Relaxed structures: I4mm BaSrTi2O6(110) [perovskite (100)] on Cmc21 SrBi2Ta2O9(100)

1 cell of BaSrTi2O6(110) on 1 of SrBi2Ta2O9(100), with [1-1-1] along [001]; the film is strained by −0.9% and −1.5% in the plane and +1.0% along its normal. The learned potential PET-MAD placed the film on the substrate, for up to three pairs of terminations. DFT then relaxed up to 6 Å on each side of the interface, with the rest of the substrate held and the rest of the film rigid, and the same atoms of each slab alone.

The strained slab of I4mm BaSrTi2O6(110) [perovskite (100)] alone (5 Ba, 30 O, 5 Sr and 10 Ti atoms), relaxed in r2SCAN+rVV10:
50
Lattice="5.518 0 0 0 5.5331 0 0 0 32" pbc="T T F"
O 2.718 1.195 7.067
O 5.503 1.18 7.08
O 2.717 3.921 7.07
O 5.503 3.938 7.083
Ti 3.953 2.559 7.178
Ti 1.202 5.328 7.18
Sr 1.242 2.562 8.91
O 4.055 2.556 9.048
O 1.299 5.328 9.049
Ba 4.023 5.326 8.991
O 5.444 1.168 11.039
O 2.693 3.942 11.049
O 5.447 3.941 11.031
O 2.693 1.17 11.056
Ti 3.981 2.564 11.056
Ti 1.221 5.33 11.056
Ba 1.263 2.561 13.017
O 4.051 2.565 13.018
O 1.288 5.32 13.018
Sr 4.006 5.328 13.016
O 2.695 1.159 14.995
O 5.442 1.165 15.011
Ti 3.989 2.57 15.007
O 2.683 3.932 15.006
O 5.454 3.926 15.024
Ti 1.23 5.337 15.008
Sr 1.247 2.562 16.999
O 4.047 2.553 17.001
O 1.292 5.332 17.001
Ba 4.022 5.327 17
O 2.695 1.159 19.006
O 5.442 1.165 18.989
Ti 3.989 2.57 18.99
O 2.683 3.931 18.994
O 5.454 3.925 18.978
Ti 1.23 5.337 18.99
Ba 1.269 2.561 20.943
Sr 4.015 5.333 20.939
O 4.045 2.557 20.963
O 1.291 5.321 20.962
O 2.665 1.172 22.985
O 5.417 1.169 22.975
Ti 4.026 2.562 23.005
O 2.664 3.941 22.984
O 5.42 3.943 22.975
Ti 1.264 5.327 23.005
Sr 1.264 2.564 24.662
O 4.059 2.558 24.919
O 1.275 5.318 24.919
Ba 4.032 5.327 24.942

The interface (5 Ba, 8 Bi, 66 O, 9 Sr, 8 Ta and 10 Ti atoms), relaxed in r2SCAN+rVV10:
106
Lattice="5.518 0 0 0 5.5331 0 0 0 57.6" pbc="T T F"
O 1.393 0.342 6.501
O 4.155 5.213 6.501
Bi 5.297 0.95 7.611
Bi 2.537 4.596 7.599
O 2.872 0.779 8.912
O 0.115 4.758 8.912
Ta 2.834 1.353 10.713
O 4.294 2.709 10.651
O 1.533 2.82 10.657
Ta 0.074 4.178 10.711
O 1.445 0.042 11.171
O 4.205 5.49 11.172
Sr 0.034 1.392 12.789
O 2.891 1.611 12.789
O 0.132 3.922 12.789
Sr 2.792 4.141 12.789
O 1.41 0.084 14.502
O 4.169 5.449 14.502
Ta 2.833 1.373 14.89
O 4.364 2.648 14.89
O 1.605 2.885 14.89
Ta 0.073 4.16 14.89
O 2.911 1.032 16.739
O 0.152 4.501 16.739
Bi 5.305 1.216 17.733
Bi 2.546 4.317 17.733
O 4.055 2.712 18.945
O 1.296 2.821 18.945
O 1.296 0.055 19.01
O 4.055 5.478 19.01
Bi 2.546 1.55 20.222
Bi 5.305 3.983 20.222
O 0.152 1.734 21.216
O 2.911 3.799 21.216
O 1.605 0.118 23.065
Ta 0.073 1.393 23.064
Ta 2.833 4.14 23.064
O 4.364 5.415 23.065
O 4.169 2.682 23.453
O 1.41 2.851 23.453
O 0.132 1.156 25.166
Sr 2.792 1.375 25.166
Sr 0.034 4.158 25.166
O 2.891 4.378 25.166
O 4.213 2.73 26.809
O 1.43 2.812 26.837
Ta 0.074 1.395 27.243
O 1.516 0.048 27.291
Ta 2.834 4.119 27.264
O 4.293 5.485 27.268
O 0.065 1.897 29.103
O 2.934 3.664 29.06
Bi 5.467 3.903 29.836
Bi 2.742 1.993 30.902
O 1.315 3.387 31.342
O 4.265 3.278 31.407
O 2.723 1.852 33.086
Ba 2.761 4.768 33.221
Sr 0.011 2.165 33.39
O 0.003 5.146 33.351
O 1.387 3.484 35.137
O 4.138 3.478 35.125
Ti 5.513 4.905 35.148
O 1.41 0.738 35.328
O 4.107 0.739 35.315
Ti 2.754 2.064 35.299
Ba 5.508 2.142 37.24
O 2.766 2.202 37.205
Sr 2.739 4.888 37.24
O 0.002 4.872 37.261
O 1.415 0.743 39.201
O 4.162 0.749 39.217
Ti 2.709 2.155 39.213
O 1.403 3.516 39.212
O 4.173 3.51 39.229
Ti 5.468 4.921 39.213
O 2.767 2.138 41.207
Sr 5.485 2.146 41.205
O 0.011 4.916 41.206
Ba 2.742 4.911 41.206
O 1.414 0.743 43.212
O 4.162 0.75 43.195
Ti 2.709 2.155 43.196
O 1.403 3.515 43.2
O 4.174 3.51 43.184
Ti 5.468 4.921 43.196
O 2.77 2.149 45.189
Ba 5.501 2.145 45.188
O 0.008 4.904 45.189
Sr 2.725 4.912 45.188
Ti 2.696 2.149 47.148
Ti 5.455 4.915 47.147
O 4.168 0.749 47.17
O 1.417 0.753 47.154
O 1.416 3.522 47.16
O 4.173 3.523 47.179
O 2.774 2.139 49.154
O 0.02 4.909 49.153
Ba 2.738 4.912 49.206
Sr 5.476 2.151 49.275
Ti 2.673 2.147 51.026
Ti 5.439 4.915 51.023
O 1.442 0.777 51.149
O 4.224 0.761 51.133
O 1.438 3.502 51.143
O 4.224 3.523 51.134

The strained slab of I4mm BaSrTi2O6(110) [perovskite (100)] alone (5 Ba, 30 O, 5 Sr and 10 Ti atoms), relaxed in r2SCAN+rVV10:
50
Lattice="5.518 0 0 0 5.5331 0 0 0 32" pbc="T T F"
Ba 2.756 4.94 7.05
O 2.772 2.171 7.075
O 0.001 4.935 7.075
Sr 5.51 2.175 7.333
O 1.387 0.785 9.019
O 4.139 0.782 9.022
Ti 2.752 2.175 8.992
O 1.387 3.557 9.018
O 4.14 3.557 9.021
Ti 5.509 4.94 8.991
O 2.769 2.173 11.03
O 0.009 4.934 11.031
Ba 5.51 2.173 11.057
Sr 2.74 4.945 11.055
O 1.418 0.772 12.995
O 4.165 0.777 13.011
Ti 2.712 2.183 13.007
O 1.407 3.545 13.006
O 4.177 3.538 13.023
Ti 5.471 4.95 13.007
O 2.77 2.166 15.001
Sr 5.488 2.174 14.999
O 0.015 4.945 15
Ba 2.745 4.94 14.999
O 1.418 0.772 17.006
O 4.166 0.778 16.989
Ti 2.712 2.183 16.99
O 1.406 3.544 16.994
O 4.177 3.538 16.978
Ti 5.471 4.95 16.989
O 2.774 2.178 18.983
Ba 5.504 2.173 18.982
O 0.011 4.933 18.983
Sr 2.729 4.941 18.982
O 1.421 0.781 20.947
Ti 2.7 2.178 20.942
Ti 5.458 4.944 20.941
O 4.171 0.778 20.964
O 1.42 3.551 20.954
O 4.177 3.551 20.973
O 2.777 2.168 22.948
O 0.024 4.937 22.947
Ba 2.741 4.941 23
Sr 5.48 2.179 23.069
Ti 2.676 2.175 24.82
Ti 5.442 4.944 24.817
O 1.445 0.806 24.943
O 4.228 0.79 24.927
O 1.441 3.53 24.937
O 4.227 3.552 24.927
